Relaxed structures from a DFT study of these cases:
- Ru in place of one Ir atom in the top plane of the Ir(100) surface
- Ru in place of one Ir atom 1.8 Å below the Ir(100) surface
- Ru in place of one Ir atom 3.8 Å below the Ir(100) surface

They can include metastable forms, forms that only their symmetry keeps from distorting, and reference structures, such as a clean host or a free molecule. Many lattices were held, and may come from another functional. Learned potentials proposed many of the starting structures, and made any amorphous part.

A slab (47 Ir and 1 Ru atoms), relaxed in rev-vdW-DF2 with the first 16 atoms held:
48
Lattice="7.7231 0 0 0 7.7231 0 0 0 23.2" pbc="T T F"
Ir 1.931 0 5.5
Ir 5.792 0 5.5
Ir 0 1.931 5.5
Ir 3.862 1.931 5.5
Ir 1.931 3.862 5.5
Ir 5.792 3.862 5.5
Ir 0 5.792 5.5
Ir 3.862 5.792 5.5
Ir 0 0 7.431
Ir 3.862 0 7.431
Ir 1.931 1.931 7.431
Ir 5.792 1.931 7.431
Ir 0 3.862 7.431
Ir 3.862 3.862 7.431
Ir 1.931 5.792 7.431
Ir 5.792 5.792 7.431
Ir 1.93 0.001 9.353
Ir 5.792 0 9.353
Ir 0.001 1.931 9.353
Ir 3.86 1.931 9.353
Ir 1.931 3.861 9.353
Ir 5.792 3.862 9.353
Ir 0 5.792 9.353
Ir 3.862 5.792 9.353
Ir 0 0.001 11.287
Ir 3.86 0.002 11.286
Ir 1.93 1.931 11.284
Ir 5.791 1.931 11.276
Ir 0 3.861 11.287
Ir 3.86 3.861 11.287
Ir 1.93 5.793 11.276
Ir 5.791 5.793 11.287
Ir 1.93 0.014 13.246
Ir 5.792 0.006 13.223
Ir 0.013 1.931 13.246
Ir 3.847 1.931 13.246
Ir 1.93 3.848 13.246
Ir 5.792 3.857 13.223
Ir 0.005 5.793 13.223
Ir 3.856 5.793 13.223
Ru 1.93 1.931 15.049
Ir 5.792 1.931 15.059
Ir 3.865 3.866 15.051
Ir 7.719 3.866 15.051
Ir 1.93 5.793 15.059
Ir 5.792 5.793 15.051
Ir 3.865 7.72 15.051
Ir 7.719 7.72 15.051

A slab (47 Ir and 1 Ru atoms), relaxed in rev-vdW-DF2 with the first 16 atoms held:
48
Lattice="7.7231 0 0 0 7.7231 0 0 0 23.2" pbc="T T F"
Ir 1.931 0 5.5
Ir 5.792 0 5.5
Ir 0 1.931 5.5
Ir 3.862 1.931 5.5
Ir 1.931 3.862 5.5
Ir 5.792 3.862 5.5
Ir 0 5.792 5.5
Ir 3.862 5.792 5.5
Ir 0 0 7.431
Ir 3.862 0 7.431
Ir 1.931 1.931 7.431
Ir 5.792 1.931 7.431
Ir 0 3.862 7.431
Ir 3.862 3.862 7.431
Ir 1.931 5.792 7.431
Ir 5.792 5.792 7.431
Ir 1.931 0 9.35
Ir 5.792 3.862 9.35
Ir 5.792 0 9.353
Ir 0 1.931 9.354
Ir 3.861 1.931 9.354
Ir 1.931 3.862 9.355
Ir 0.001 5.792 9.354
Ir 3.861 5.792 9.354
Ir 0.001 0 11.284
Ir 3.86 0.001 11.284
Ir 1.931 1.939 11.29
Ir 5.792 1.932 11.284
Ir 0.008 3.861 11.29
Ir 3.853 3.862 11.29
Ir 1.931 5.784 11.29
Ir 5.792 5.791 11.284
Ir 1.931 0 13.23
Ir 5.793 0 13.22
Ir 0.008 1.939 13.226
Ir 3.854 1.939 13.226
Ru 1.931 3.862 13.239
Ir 5.793 3.862 13.23
Ir 0.008 5.784 13.226
Ir 3.853 5.785 13.226
Ir 3.867 0 15.048
Ir 7.718 0 15.048
Ir 1.931 1.941 15.045
Ir 5.792 1.926 15.048
Ir 0.01 3.862 15.045
Ir 3.852 3.862 15.045
Ir 1.931 5.783 15.045
Ir 5.792 5.797 15.048

A slab (47 Ir and 1 Ru atoms), relaxed in rev-vdW-DF2 with the first 16 atoms held:
48
Lattice="7.7231 0 0 0 7.7231 0 0 0 23.2" pbc="T T F"
Ir 1.931 0 5.5
Ir 5.792 0 5.5
Ir 0 1.931 5.5
Ir 3.862 1.931 5.5
Ir 1.931 3.862 5.5
Ir 5.792 3.862 5.5
Ir 0 5.792 5.5
Ir 3.862 5.792 5.5
Ir 0 0 7.431
Ir 3.862 0 7.431
Ir 1.931 1.931 7.431
Ir 5.792 1.931 7.431
Ir 0 3.862 7.431
Ir 3.862 3.862 7.431
Ir 1.931 5.792 7.431
Ir 5.792 5.792 7.431
Ir 1.931 0 9.354
Ir 5.792 0 9.354
Ir 0 1.932 9.354
Ir 3.861 1.939 9.361
Ir 1.939 3.862 9.362
Ir 5.784 3.862 9.361
Ir 0 5.792 9.354
Ir 3.861 5.784 9.361
Ir 3.861 0 11.284
Ir 7.722 0 11.284
Ir 1.938 1.938 11.282
Ir 5.785 1.938 11.282
Ir -0.001 3.862 11.284
Ru 3.861 3.862 11.276
Ir 1.938 5.785 11.282
Ir 5.785 5.785 11.282
Ir 1.932 0 13.227
Ir 5.79 0 13.227
Ir 0 1.932 13.227
Ir 3.861 1.94 13.217
Ir 1.94 3.862 13.217
Ir 5.782 3.862 13.218
Ir 0 5.791 13.227
Ir 3.861 5.783 13.217
Ir 0 0 15.05
Ir 1.931 1.932 15.049
Ir 5.791 1.932 15.05
Ir 3.861 3.862 15.048
Ir 1.932 5.791 15.049
Ir 5.791 5.791 15.049
Ir 3.861 0 15.055
Ir 0 3.862 15.055
